Relaxed structures from a DFT study of interstitial H at the metastable form of the coincidence interface of C54 TiSi2(001) with N-terminated wurtzite AlN(000-1)

They can include metastable forms and reference structures, such as a clean host or a free molecule. Learned potentials proposed many of the starting structures, and made any amorphous part.

A slab (Al36HN36Si54Ti27, net moment 5 μB), relaxed in r2SCAN with the first 30 atoms held:
154
Lattice="9.5153 0 0 4.7153 8.2648 0 0 0 36.88" pbc="T T F"
N 11.171 5.067 13.536
N 3.264 2.288 13.556
N 4.846 5.055 13.551
N 8.016 5.071 13.63
N 9.573 7.799 13.648
N 6.41 7.801 13.685
N 6.425 2.31 13.767
N 9.617 2.317 13.761
N 12.746 7.788 13.779
Al 3.284 0.491 14.213
Al 4.761 3.267 14.203
Al 11.278 3.281 14.186
Al 6.401 5.943 14.205
Al 12.765 5.861 14.19
Al 9.617 5.959 14.163
Al 6.406 0.45 14.312
Al 9.639 0.461 14.348
Al 8.016 3.275 14.295
Si 3.304 4.128 16.388
Si 3.281 1.24 16.669
Si 5.774 5.519 16.674
Si 10.285 5.495 16.679
Si 0.882 0.023 16.814
Si 5.889 0.046 16.786
Ti 5.778 2.685 16.751
Ti 10.445 2.698 16.806
Si 8.1 3.957 16.783
Ti 8.064 6.863 16.813
Ti 12.829 6.898 16.798
Si 8.169 1.311 16.921
N 3.279 0.467 6.529
N 8.025 3.222 6.501
N 12.767 5.977 6.546
N 6.453 0.467 6.555
N 9.625 0.472 6.556
N 4.848 3.222 6.577
N 11.194 3.221 6.565
N 6.425 5.976 6.559
N 9.597 5.973 6.578
Al 3.225 2.26 6.866
Al 6.496 2.332 6.88
Al 9.592 2.356 6.86
Al 7.978 5.007 6.864
Al 11.238 5.04 6.869
Al 4.817 5.106 6.871
Al 6.461 7.808 6.862
Al 9.531 7.844 6.882
Al 12.756 7.755 6.883
N 3.281 2.315 8.842
N 6.425 2.283 8.829
N 9.604 2.274 8.834
N 4.851 5.032 8.842
N 8.02 5.062 8.835
N 11.156 5.059 8.846
N 6.374 7.818 8.831
N 9.612 7.805 8.83
N 12.752 7.85 8.829
Al 3.273 0.463 9.231
Al 12.764 5.986 9.218
Al 6.457 0.47 9.345
Al 9.615 0.472 9.348
Al 4.858 3.212 9.317
Al 8.025 3.212 9.264
Al 11.183 3.213 9.251
Al 6.425 5.982 9.27
Al 9.59 5.978 9.312
N 3.276 0.451 11.196
N 4.869 3.21 11.234
N 11.181 3.212 11.206
N 6.431 5.987 11.211
N 9.585 5.987 11.224
N 12.771 5.998 11.188
N 6.461 0.472 11.289
N 9.614 0.469 11.295
N 8.021 3.211 11.253
Al 11.184 5.06 11.629
Al 3.262 2.289 11.653
Al 4.843 5.064 11.65
Al 8.007 5.061 11.694
Al 6.417 7.807 11.733
Al 9.57 7.812 11.714
Al 6.439 2.308 11.765
Al 9.615 2.31 11.755
Al 12.756 7.797 11.775
Si 4.47 3.389 18.812
Ti 11.665 4.773 18.779
Ti 4.541 0.639 18.869
Si 2.229 2.039 18.873
Si 6.929 2.029 18.921
Si 9.27 3.377 18.927
Ti 6.906 4.779 18.89
Si 4.564 6.165 18.871
Si 9.326 6.169 18.887
Si 6.84 7.519 18.907
Si 11.614 7.512 18.917
Ti 9.31 0.636 19.023
Ti 6.936 0.631 21.046
Ti 2.161 0.652 21.034
Si 4.573 2.059 20.998
Si 2.113 3.393 20.997
Si 6.881 3.382 21.041
Ti 4.535 4.76 21.009
Ti 9.279 4.788 21.042
Si 11.706 6.133 21.001
Si 6.935 6.169 21.047
Si 9.23 7.528 21.024
Si 9.323 2.057 21.079
Si 4.485 7.473 21.079
Si 5.691 1.335 23.125
Si 10.526 4.095 23.148
Ti 10.463 6.822 23.131
Si 0.946 1.316 23.168
Ti 3.348 2.717 23.154
Ti 8.106 2.72 23.189
Si 5.757 4.106 23.156
Si 3.308 5.432 23.153
Si 8.057 5.442 23.184
Ti 5.71 6.829 23.195
Si 8.099 8.235 23.156
Si 12.864 8.229 23.175
Si 10.443 8.24 25.206
Si 3.295 1.324 25.28
Si 8.076 1.33 25.333
Ti 5.715 2.703 25.278
Ti 10.485 2.704 25.289
Si 3.377 4.109 25.329
Si 5.733 5.401 25.32
Si 10.483 5.442 25.284
Ti 12.885 6.823 25.283
Ti 8.078 6.857 25.308
Si 5.692 8.257 25.306
Si 8.128 4.095 25.369
Si 11.597 7.598 27.226
Ti 4.481 0.566 27.378
Si 6.776 1.903 27.421
Si 9.428 3.435 27.407
Si 4.72 6.167 27.438
Si 9.402 6.162 27.412
Ti 9.228 0.644 27.518
Si 2.179 1.956 27.47
Si 4.515 3.307 27.457
Ti 11.718 4.892 27.527
Si 6.773 7.631 27.462
Ti 6.975 4.798 27.566
Si 8.021 2.664 29.194
Si 8.062 6.816 29.294
Si 13.124 7.003 29.363
Ti 10.536 7.577 29.435
Si 4.785 2.042 29.527
Si 2.31 3.18 29.55
Ti 4.564 4.63 29.592
Ti 9.4 4.722 29.556
Si 11.682 5.373 30.339
H 4.846 6.444 30.28

A slab (Al36HN36Si54Ti27, net moment 5 μB), relaxed in r2SCAN with the first 30 atoms held:
154
Lattice="9.5153 0 0 4.7153 8.2648 0 0 0 36.88" pbc="T T F"
N 11.171 5.067 13.536
N 3.264 2.288 13.556
N 4.846 5.055 13.551
N 8.016 5.071 13.63
N 9.573 7.799 13.648
N 6.41 7.801 13.685
N 6.425 2.31 13.767
N 9.617 2.317 13.761
N 12.746 7.788 13.779
Al 3.284 0.491 14.213
Al 4.761 3.267 14.203
Al 11.278 3.281 14.186
Al 6.401 5.943 14.205
Al 12.765 5.861 14.19
Al 9.617 5.959 14.163
Al 6.406 0.45 14.312
Al 9.639 0.461 14.348
Al 8.016 3.275 14.295
Si 3.304 4.128 16.388
Si 3.281 1.24 16.669
Si 5.774 5.519 16.674
Si 10.285 5.495 16.679
Si 0.882 0.023 16.814
Si 5.889 0.046 16.786
Ti 5.778 2.685 16.751
Ti 10.445 2.698 16.806
Si 8.1 3.957 16.783
Ti 8.064 6.863 16.813
Ti 12.829 6.898 16.798
Si 8.169 1.311 16.921
N 3.279 0.467 6.529
N 8.025 3.222 6.5
N 12.767 5.977 6.546
N 6.453 0.467 6.555
N 9.625 0.471 6.556
N 4.849 3.222 6.576
N 11.194 3.221 6.565
N 6.425 5.976 6.559
N 9.597 5.973 6.577
Al 3.226 2.259 6.866
Al 6.496 2.332 6.88
Al 9.591 2.356 6.86
Al 7.977 5.007 6.863
Al 11.238 5.04 6.869
Al 4.819 5.106 6.87
Al 6.461 7.807 6.862
Al 9.531 7.844 6.882
Al 12.757 7.755 6.883
N 3.281 2.316 8.842
N 6.425 2.283 8.828
N 9.605 2.274 8.834
N 4.85 5.032 8.842
N 8.02 5.062 8.836
N 11.156 5.059 8.845
N 6.374 7.819 8.831
N 9.612 7.804 8.83
N 12.752 7.849 8.829
Al 3.273 0.463 9.231
Al 12.765 5.985 9.218
Al 6.458 0.469 9.345
Al 9.616 0.472 9.348
Al 4.858 3.212 9.316
Al 8.025 3.212 9.264
Al 11.183 3.213 9.254
Al 6.425 5.982 9.269
Al 9.59 5.978 9.311
N 3.276 0.451 11.196
N 4.869 3.21 11.234
N 11.181 3.212 11.207
N 6.431 5.987 11.21
N 9.585 5.987 11.224
N 12.77 5.998 11.188
N 6.461 0.471 11.289
N 9.614 0.469 11.295
N 8.021 3.211 11.253
Al 4.843 5.064 11.649
Al 11.184 5.061 11.63
Al 3.263 2.289 11.653
Al 8.006 5.062 11.694
Al 6.417 7.807 11.733
Al 9.57 7.811 11.714
Al 6.439 2.308 11.765
Al 9.615 2.309 11.756
Al 12.756 7.797 11.775
Si 4.469 3.389 18.819
Ti 11.666 4.775 18.781
Ti 4.54 0.641 18.873
Si 2.231 2.042 18.874
Si 6.928 2.032 18.919
Si 9.272 3.378 18.925
Ti 6.908 4.779 18.887
Si 4.564 6.163 18.872
Si 9.328 6.172 18.887
Si 6.842 7.519 18.905
Si 11.615 7.513 18.918
Ti 9.311 0.637 19.021
Ti 6.933 0.636 21.044
Ti 2.167 0.651 21.032
Si 4.582 2.059 21.007
Si 2.117 3.395 21
Si 6.877 3.385 21.037
Ti 4.535 4.765 21.021
Ti 9.28 4.788 21.039
Si 11.697 6.137 21.011
Si 6.943 6.167 21.041
Si 9.236 7.524 21.035
Si 9.32 2.055 21.073
Si 4.484 7.481 21.071
Si 5.685 1.311 23.15
Si 10.524 4.105 23.148
Si 0.959 1.33 23.153
Ti 3.351 2.715 23.157
Ti 8.103 2.73 23.173
Si 5.762 4.104 23.168
Si 3.306 5.446 23.162
Si 8.059 5.441 23.185
Ti 5.709 6.826 23.166
Ti 10.467 6.83 23.163
Si 8.105 8.233 23.167
Si 12.859 8.234 23.168
Si 5.697 8.257 25.238
Si 3.326 1.327 25.317
Si 8.072 1.322 25.257
Ti 5.746 2.691 25.296
Ti 10.478 2.715 25.277
Si 3.341 4.108 25.323
Si 5.697 5.44 25.302
Si 10.486 5.423 25.321
Ti 8.077 6.844 25.314
Ti 12.859 6.851 25.305
Si 10.47 8.227 25.296
Si 8.153 4.101 25.365
Si 4.624 3.502 27.306
Ti 9.234 0.63 27.374
Si 2.033 1.829 27.395
Si 9.399 6.117 27.433
Si 6.711 7.616 27.407
Si 11.643 7.582 27.401
Ti 4.491 0.584 27.459
Si 6.92 1.949 27.537
Si 9.295 3.317 27.487
Ti 6.924 4.866 27.489
Si 4.631 6.208 27.504
Ti 11.696 4.815 27.577
Si 3.381 2.563 29.113
Si 7.972 6.845 29.226
Si 12.854 6.677 29.51
Si 7.132 3.303 29.569
Ti 4.741 4.585 29.55
Ti 9.265 4.693 29.622
Ti 10.419 7.27 29.596
Si 5.527 1.614 29.724
Si 11.73 4.585 30.226
H 10.237 5.818 30.733

A slab (Al36N36Si54Ti27, net moment 4.4 μB), relaxed in r2SCAN with the first 30 atoms held:
153
Lattice="9.5153 0 0 4.7153 8.2648 0 0 0 36.88" pbc="T T F"
N 11.171 5.067 13.536
N 3.264 2.288 13.556
N 4.846 5.055 13.551
N 8.016 5.071 13.63
N 9.573 7.799 13.648
N 6.41 7.801 13.685
N 6.425 2.31 13.767
N 9.617 2.317 13.761
N 12.746 7.788 13.779
Al 3.284 0.491 14.213
Al 4.761 3.267 14.203
Al 11.278 3.281 14.186
Al 6.401 5.943 14.205
Al 12.765 5.861 14.19
Al 9.617 5.959 14.163
Al 6.406 0.45 14.312
Al 9.639 0.461 14.348
Al 8.016 3.275 14.295
Si 3.304 4.128 16.388
Si 3.281 1.24 16.669
Si 5.774 5.519 16.674
Si 10.285 5.495 16.679
Si 0.882 0.023 16.814
Si 5.889 0.046 16.786
Ti 5.778 2.685 16.751
Ti 10.445 2.698 16.806
Si 8.1 3.957 16.783
Ti 8.064 6.863 16.813
Ti 12.829 6.898 16.798
Si 8.169 1.311 16.921
N 3.279 0.467 6.529
N 8.025 3.222 6.501
N 12.767 5.977 6.547
N 6.453 0.467 6.555
N 9.625 0.471 6.556
N 4.849 3.222 6.576
N 11.194 3.221 6.564
N 6.425 5.976 6.559
N 9.597 5.973 6.577
Al 3.226 2.26 6.866
Al 6.496 2.332 6.88
Al 9.591 2.356 6.86
Al 7.979 5.007 6.864
Al 11.238 5.04 6.869
Al 4.818 5.105 6.87
Al 6.461 7.808 6.862
Al 9.531 7.844 6.882
Al 12.756 7.755 6.883
N 3.281 2.315 8.842
N 6.425 2.283 8.828
N 9.604 2.274 8.834
N 4.851 5.032 8.842
N 8.02 5.062 8.835
N 11.156 5.059 8.845
N 6.374 7.818 8.831
N 9.612 7.805 8.83
N 12.752 7.85 8.829
Al 3.273 0.463 9.231
Al 12.764 5.985 9.218
Al 6.458 0.47 9.345
Al 9.615 0.472 9.348
Al 4.858 3.212 9.316
Al 8.025 3.212 9.264
Al 11.183 3.213 9.252
Al 6.425 5.982 9.271
Al 9.59 5.978 9.312
N 3.276 0.451 11.196
N 4.869 3.21 11.234
N 11.181 3.212 11.206
N 6.431 5.987 11.211
N 9.585 5.987 11.224
N 12.77 5.998 11.188
N 6.461 0.471 11.289
N 9.614 0.469 11.295
N 8.021 3.211 11.253
Al 4.843 5.064 11.65
Al 11.184 5.06 11.63
Al 3.263 2.289 11.653
Al 8.007 5.061 11.694
Al 6.417 7.807 11.733
Al 9.57 7.811 11.714
Al 6.439 2.308 11.765
Al 9.615 2.31 11.755
Al 12.756 7.797 11.775
Si 4.469 3.39 18.819
Ti 11.666 4.775 18.781
Ti 4.54 0.64 18.874
Si 2.23 2.042 18.874
Si 6.928 2.031 18.919
Si 9.271 3.377 18.924
Ti 6.908 4.779 18.887
Si 4.563 6.163 18.873
Si 9.328 6.172 18.887
Si 6.842 7.519 18.905
Si 11.614 7.512 18.919
Ti 9.311 0.637 19.021
Ti 6.933 0.636 21.045
Ti 2.167 0.65 21.032
Si 4.58 2.059 21.008
Si 2.117 3.394 21
Si 6.877 3.385 21.036
Ti 4.533 4.765 21.023
Ti 9.28 4.787 21.037
Si 11.698 6.136 21.011
Si 6.942 6.167 21.04
Si 9.236 7.524 21.035
Si 9.321 2.055 21.071
Si 4.483 7.48 21.072
Si 5.685 1.317 23.149
Si 10.524 4.107 23.147
Si 0.957 1.325 23.152
Ti 3.349 2.716 23.16
Ti 8.105 2.727 23.17
Si 5.76 4.099 23.165
Si 3.305 5.445 23.169
Si 8.059 5.441 23.181
Ti 5.709 6.826 23.168
Ti 10.467 6.831 23.161
Si 8.105 8.234 23.167
Si 12.859 8.235 23.171
Si 5.701 8.257 25.247
Si 3.322 1.329 25.319
Si 8.069 1.325 25.265
Ti 5.741 2.692 25.302
Ti 10.488 2.712 25.27
Si 3.347 4.107 25.338
Si 8.156 4.099 25.348
Si 5.7 5.431 25.296
Si 10.49 5.43 25.319
Ti 8.072 6.843 25.313
Ti 12.855 6.855 25.311
Si 10.459 8.233 25.285
Si 4.619 3.465 27.343
Ti 9.231 0.619 27.39
Si 2.035 1.835 27.416
Si 9.315 3.311 27.445
Si 9.378 6.118 27.427
Si 6.73 7.612 27.424
Si 11.604 7.632 27.393
Ti 4.49 0.578 27.465
Si 6.917 1.963 27.545
Ti 6.932 4.845 27.481
Si 4.66 6.193 27.468
Ti 11.697 4.837 27.582
Si 3.321 2.618 29.167
Si 7.966 6.802 29.262
Si 12.917 6.855 29.43
Si 7.08 3.295 29.592
Ti 4.704 4.632 29.551
Ti 9.253 4.633 29.552
Ti 10.41 7.222 29.591
Si 5.468 1.604 29.714
Si 11.742 4.98 30.269

A slab (Al36HN36Si54Ti27, net moment 4.1 μB), relaxed in r2SCAN with the first 30 atoms held:
154
Lattice="9.5153 0 0 4.7153 8.2648 0 0 0 36.88" pbc="T T F"
N 11.171 5.067 13.536
N 3.264 2.288 13.556
N 4.846 5.055 13.551
N 8.016 5.071 13.63
N 9.573 7.799 13.648
N 6.41 7.801 13.685
N 6.425 2.31 13.767
N 9.617 2.317 13.761
N 12.746 7.788 13.779
Al 3.284 0.491 14.213
Al 4.761 3.267 14.203
Al 11.278 3.281 14.186
Al 6.401 5.943 14.205
Al 12.765 5.861 14.19
Al 9.617 5.959 14.163
Al 6.406 0.45 14.312
Al 9.639 0.461 14.348
Al 8.016 3.275 14.295
Si 3.304 4.128 16.388
Si 3.281 1.24 16.669
Si 5.774 5.519 16.674
Si 10.285 5.495 16.679
Si 0.882 0.023 16.814
Si 5.889 0.046 16.786
Ti 5.778 2.685 16.751
Ti 10.445 2.698 16.806
Si 8.1 3.957 16.783
Ti 8.064 6.863 16.813
Ti 12.829 6.898 16.798
Si 8.169 1.311 16.921
H 6.424 5.975 5.322
N 6.423 5.976 6.345
N 3.277 0.463 6.514
N 6.452 0.467 6.544
N 8.022 3.225 6.485
N 12.771 5.978 6.53
N 9.62 0.471 6.55
N 4.852 3.218 6.569
N 11.195 3.221 6.558
N 9.598 5.978 6.571
Al 9.596 2.366 6.847
Al 3.216 2.261 6.854
Al 6.501 2.321 6.872
Al 8.003 4.993 6.873
Al 11.241 5.031 6.857
Al 4.795 5.091 6.88
Al 6.46 7.835 6.872
Al 12.743 7.757 6.875
Al 9.539 7.854 6.874
N 3.288 2.312 8.838
N 6.426 2.285 8.824
N 9.6 2.27 8.83
N 4.875 5.046 8.815
N 7.996 5.079 8.809
N 11.156 5.066 8.841
N 6.375 7.79 8.806
N 9.609 7.805 8.827
N 12.754 7.847 8.825
Al 3.275 0.46 9.226
Al 11.184 3.213 9.224
Al 12.767 5.988 9.213
Al 6.458 0.47 9.333
Al 9.615 0.468 9.341
Al 4.862 3.213 9.308
Al 8.023 3.213 9.255
Al 6.426 5.983 9.336
Al 9.587 5.982 9.303
N 3.272 0.449 11.191
N 4.869 3.215 11.227
N 8.021 3.216 11.246
N 11.181 3.212 11.194
N 6.431 5.987 11.235
N 9.581 5.985 11.217
N 12.774 5.996 11.182
N 6.461 0.471 11.284
N 9.617 0.467 11.288
Al 3.26 2.291 11.647
Al 11.183 5.058 11.623
Al 9.617 2.311 11.746
Al 4.837 5.061 11.664
Al 8.012 5.058 11.708
Al 6.417 7.814 11.748
Al 9.57 7.811 11.711
Al 6.439 2.308 11.761
Al 12.756 7.796 11.771
Si 4.47 3.388 18.814
Ti 11.666 4.774 18.779
Ti 4.54 0.639 18.869
Si 2.23 2.041 18.873
Si 6.929 2.029 18.922
Si 9.27 3.377 18.927
Ti 6.906 4.779 18.887
Si 4.564 6.165 18.872
Si 9.326 6.169 18.887
Si 6.84 7.519 18.906
Si 11.614 7.512 18.918
Ti 9.311 0.637 19.023
Ti 6.937 0.631 21.047
Ti 2.162 0.653 21.033
Si 4.573 2.059 21
Si 2.113 3.394 20.999
Si 6.881 3.383 21.039
Ti 4.535 4.761 21.012
Ti 9.28 4.788 21.042
Si 11.706 6.133 21.004
Si 6.937 6.169 21.044
Si 9.233 7.529 21.026
Si 9.323 2.056 21.078
Si 4.486 7.475 21.078
Si 5.692 1.333 23.127
Ti 10.463 6.822 23.135
Si 0.948 1.316 23.163
Ti 3.348 2.719 23.156
Ti 8.107 2.723 23.185
Si 5.76 4.11 23.157
Si 10.526 4.099 23.152
Si 3.307 5.435 23.16
Si 8.055 5.442 23.181
Ti 5.71 6.827 23.19
Si 8.098 8.234 23.153
Si 12.864 8.227 23.178
Si 10.451 8.241 25.212
Si 3.305 1.325 25.279
Si 8.071 1.333 25.327
Ti 5.716 2.702 25.274
Ti 10.48 2.702 25.283
Si 3.373 4.113 25.339
Si 5.724 5.405 25.325
Si 10.479 5.441 25.297
Ti 12.877 6.827 25.296
Ti 8.082 6.855 25.304
Si 5.693 8.256 25.292
Si 8.128 4.101 25.364
Si 11.595 7.633 27.271
Ti 4.482 0.559 27.38
Si 6.787 1.911 27.413
Si 4.521 3.296 27.45
Si 9.425 3.441 27.401
Si 9.374 6.16 27.428
Si 6.775 7.619 27.441
Ti 9.25 0.655 27.498
Si 2.173 1.938 27.464
Si 4.733 6.171 27.458
Ti 6.96 4.775 27.569
Ti 11.724 4.908 27.558
Si 8.074 2.617 29.186
Si 7.959 6.731 29.315
Si 12.968 6.993 29.298
Si 4.641 2.031 29.537
Si 2.271 3.164 29.546
Ti 4.575 4.621 29.545
Ti 10.42 7.475 29.465
Ti 9.403 4.703 29.573
Si 11.716 5.355 30.389

A slab (Al36HN36Si54Ti27, net moment 2.9 μB), relaxed in r2SCAN with the first 30 atoms held:
154
Lattice="9.5153 0 0 4.7153 8.2648 0 0 0 36.88" pbc="T T F"
N 11.171 5.067 13.536
N 3.264 2.288 13.556
N 4.846 5.055 13.551
N 8.016 5.071 13.63
N 9.573 7.799 13.648
N 6.41 7.801 13.685
N 6.425 2.31 13.767
N 9.617 2.317 13.761
N 12.746 7.788 13.779
Al 3.284 0.491 14.213
Al 4.761 3.267 14.203
Al 11.278 3.281 14.186
Al 6.401 5.943 14.205
Al 12.765 5.861 14.19
Al 9.617 5.959 14.163
Al 6.406 0.45 14.312
Al 9.639 0.461 14.348
Al 8.016 3.275 14.295
Si 3.304 4.128 16.388
Si 3.281 1.24 16.669
Si 5.774 5.519 16.674
Si 10.285 5.495 16.679
Si 0.882 0.023 16.814
Si 5.889 0.046 16.786
Ti 5.778 2.685 16.751
Ti 10.445 2.698 16.806
Si 8.1 3.957 16.783
Ti 8.064 6.863 16.813
Ti 12.829 6.898 16.798
Si 8.169 1.311 16.921
H 12.766 5.979 5.325
N 12.766 5.978 6.349
N 3.28 0.467 6.547
N 6.455 0.464 6.489
N 8.023 3.221 6.534
N 11.196 3.225 6.542
N 6.42 5.976 6.528
N 9.627 0.464 6.554
N 4.848 3.219 6.572
N 9.596 5.983 6.574
Al 6.473 2.248 6.858
Al 3.209 2.283 6.867
Al 9.632 2.349 6.864
Al 11.193 5.002 6.884
Al 4.881 5.093 6.881
Al 7.953 5.05 6.863
Al 6.451 7.771 6.859
Al 12.698 7.837 6.874
Al 9.603 7.876 6.858
N 3.29 2.3 8.84
N 6.434 2.313 8.828
N 9.585 2.273 8.831
N 4.801 5.048 8.816
N 8.032 5.044 8.832
N 11.192 5.093 8.819
N 6.384 7.836 8.829
N 9.581 7.799 8.832
N 12.774 7.796 8.809
Al 11.187 3.216 9.209
Al 6.421 5.983 9.217
Al 3.275 0.459 9.265
Al 6.457 0.465 9.257
Al 9.614 0.463 9.342
Al 4.856 3.216 9.309
Al 8.021 3.212 9.299
Al 9.592 5.984 9.305
Al 12.767 5.991 9.335
N 3.275 0.453 11.213
N 4.867 3.215 11.228
N 11.18 3.216 11.183
N 6.428 5.984 11.185
N 9.588 5.982 11.219
N 12.769 5.996 11.235
N 6.464 0.47 11.254
N 9.611 0.468 11.29
N 8.022 3.212 11.267
Al 11.175 5.053 11.645
Al 3.26 2.294 11.651
Al 4.854 5.061 11.664
Al 8.004 5.064 11.69
Al 6.415 7.803 11.729
Al 9.578 7.813 11.703
Al 6.437 2.3 11.751
Al 9.619 2.309 11.752
Al 12.75 7.81 11.784
Si 4.47 3.388 18.814
Ti 11.666 4.774 18.779
Ti 4.54 0.64 18.869
Si 2.23 2.041 18.873
Si 6.93 2.03 18.922
Si 9.27 3.377 18.927
Ti 6.906 4.779 18.888
Si 4.564 6.165 18.871
Si 9.326 6.17 18.887
Si 6.84 7.519 18.906
Si 11.614 7.512 18.918
Ti 9.311 0.637 19.023
Ti 6.938 0.632 21.047
Ti 2.162 0.653 21.033
Si 4.574 2.059 21
Si 2.114 3.394 20.999
Si 6.882 3.383 21.04
Ti 4.536 4.761 21.012
Ti 9.28 4.789 21.042
Si 11.706 6.133 21.004
Si 6.937 6.17 21.044
Si 9.233 7.529 21.026
Si 9.323 2.057 21.078
Si 4.486 7.475 21.078
Si 5.693 1.333 23.127
Ti 10.464 6.822 23.135
Si 0.949 1.317 23.163
Ti 3.349 2.72 23.156
Ti 8.107 2.723 23.186
Si 5.76 4.11 23.157
Si 10.526 4.099 23.152
Si 3.308 5.435 23.16
Si 8.055 5.442 23.181
Ti 5.71 6.828 23.19
Si 8.098 8.235 23.153
Si 12.865 8.227 23.178
Si 10.452 8.241 25.212
Si 3.306 1.326 25.279
Si 8.072 1.333 25.327
Ti 5.717 2.703 25.274
Ti 10.481 2.702 25.283
Si 3.373 4.114 25.339
Si 5.725 5.406 25.325
Si 10.48 5.442 25.297
Ti 12.878 6.828 25.296
Ti 8.083 6.856 25.305
Si 5.694 8.257 25.292
Si 8.129 4.102 25.364
Si 11.596 7.633 27.272
Ti 4.483 0.559 27.381
Si 6.788 1.91 27.413
Si 9.425 3.441 27.401
Si 9.374 6.16 27.429
Si 6.776 7.62 27.442
Ti 9.251 0.655 27.498
Si 2.174 1.941 27.464
Si 4.52 3.296 27.451
Si 4.733 6.171 27.457
Ti 6.961 4.775 27.57
Ti 11.724 4.908 27.558
Si 8.073 2.618 29.186
Si 7.959 6.731 29.316
Si 12.968 6.994 29.298
Si 4.647 2.033 29.539
Si 2.275 3.164 29.548
Ti 4.579 4.623 29.544
Ti 10.42 7.476 29.466
Ti 9.405 4.702 29.573
Si 11.718 5.355 30.389

A slab (Al36N36Si54Ti27, net moment 5.1 μB), relaxed in r2SCAN with the first 30 atoms held:
153
Lattice="9.5153 0 0 4.7153 8.2648 0 0 0 36.88" pbc="T T F"
N 11.171 5.067 13.536
N 3.264 2.288 13.556
N 4.846 5.055 13.551
N 8.016 5.071 13.63
N 9.573 7.799 13.648
N 6.41 7.801 13.685
N 6.425 2.31 13.767
N 9.617 2.317 13.761
N 12.746 7.788 13.779
Al 3.284 0.491 14.213
Al 4.761 3.267 14.203
Al 11.278 3.281 14.186
Al 6.401 5.943 14.205
Al 12.765 5.861 14.19
Al 9.617 5.959 14.163
Al 6.406 0.45 14.312
Al 9.639 0.461 14.348
Al 8.016 3.275 14.295
Si 3.304 4.128 16.388
Si 3.281 1.24 16.669
Si 5.774 5.519 16.674
Si 10.285 5.495 16.679
Si 0.882 0.023 16.814
Si 5.889 0.046 16.786
Ti 5.778 2.685 16.751
Ti 10.445 2.698 16.806
Si 8.1 3.957 16.783
Ti 8.064 6.863 16.813
Ti 12.829 6.898 16.798
Si 8.169 1.311 16.921
N 6.452 0.465 6.486
N 11.195 3.222 6.538
N 6.423 5.976 6.526
N 3.28 0.466 6.561
N 9.618 0.465 6.553
N 4.854 3.224 6.572
N 8.022 3.22 6.552
N 9.598 5.973 6.574
N 12.767 5.978 6.565
Al 6.444 2.233 6.874
Al 3.214 2.32 6.878
Al 9.658 2.331 6.88
Al 11.231 5.019 6.862
Al 4.847 5.116 6.858
Al 7.954 5.08 6.878
Al 6.416 7.756 6.87
Al 12.694 7.793 6.85
Al 9.631 7.851 6.87
N 3.291 2.288 8.835
N 6.445 2.316 8.825
N 9.576 2.28 8.828
N 4.835 5.027 8.841
N 8.03 5.03 8.829
N 11.16 5.072 8.844
N 6.393 7.842 8.825
N 9.571 7.802 8.828
N 12.772 7.833 8.831
Al 11.182 3.217 9.218
Al 6.422 5.977 9.225
Al 12.767 5.989 9.23
Al 3.274 0.457 9.304
Al 6.46 0.468 9.266
Al 9.611 0.469 9.347
Al 4.863 3.215 9.315
Al 8.021 3.21 9.338
Al 9.588 5.976 9.31
N 3.275 0.452 11.226
N 4.867 3.208 11.232
N 11.181 3.208 11.187
N 6.433 5.988 11.188
N 9.582 5.985 11.222
N 12.77 5.995 11.196
N 6.458 0.472 11.257
N 9.616 0.471 11.293
N 8.022 3.211 11.281
Al 4.844 5.065 11.645
Al 11.183 5.058 11.626
Al 3.261 2.295 11.66
Al 8.004 5.068 11.702
Al 6.412 7.802 11.74
Al 9.579 7.811 11.713
Al 6.433 2.298 11.766
Al 9.622 2.307 11.767
Al 12.75 7.799 11.76
Si 4.469 3.387 18.814
Ti 11.666 4.773 18.779
Ti 4.54 0.639 18.869
Si 2.23 2.041 18.873
Si 6.929 2.029 18.922
Si 9.27 3.377 18.927
Ti 6.905 4.779 18.887
Si 4.564 6.165 18.872
Si 9.326 6.169 18.887
Si 6.84 7.518 18.906
Si 11.614 7.512 18.917
Ti 9.31 0.636 19.023
Ti 6.937 0.631 21.047
Ti 2.162 0.652 21.033
Si 4.573 2.059 21
Si 2.113 3.393 20.999
Si 6.881 3.383 21.039
Ti 4.535 4.761 21.012
Ti 9.28 4.788 21.042
Si 11.705 6.133 21.004
Si 6.936 6.169 21.044
Si 9.233 7.528 21.026
Si 9.323 2.056 21.078
Si 4.486 7.474 21.078
Si 5.692 1.332 23.127
Ti 10.463 6.822 23.135
Si 0.948 1.316 23.163
Ti 3.348 2.719 23.156
Ti 8.106 2.722 23.185
Si 5.759 4.109 23.157
Si 10.525 4.098 23.152
Si 3.307 5.434 23.16
Si 8.055 5.441 23.181
Ti 5.71 6.827 23.19
Si 8.098 8.234 23.153
Si 12.864 8.226 23.178
Si 10.451 8.241 25.212
Si 3.305 1.325 25.279
Si 8.071 1.332 25.327
Ti 5.716 2.702 25.274
Ti 10.48 2.701 25.283
Si 3.373 4.113 25.339
Si 5.724 5.405 25.325
Si 10.479 5.441 25.297
Ti 12.877 6.827 25.296
Ti 8.082 6.855 25.305
Si 5.693 8.256 25.292
Si 8.128 4.101 25.364
Si 11.595 7.633 27.272
Ti 4.482 0.558 27.38
Si 6.787 1.909 27.413
Si 4.52 3.296 27.45
Si 9.424 3.44 27.401
Si 9.374 6.159 27.429
Si 6.776 7.619 27.442
Ti 9.25 0.655 27.498
Si 2.173 1.939 27.464
Si 4.732 6.171 27.458
Ti 6.959 4.774 27.57
Ti 11.723 4.907 27.558
Si 8.072 2.618 29.186
Si 7.958 6.73 29.316
Si 12.967 6.993 29.298
Si 4.645 2.031 29.538
Si 2.274 3.163 29.547
Ti 4.578 4.622 29.544
Ti 10.419 7.474 29.466
Ti 9.404 4.701 29.573
Si 11.717 5.354 30.389
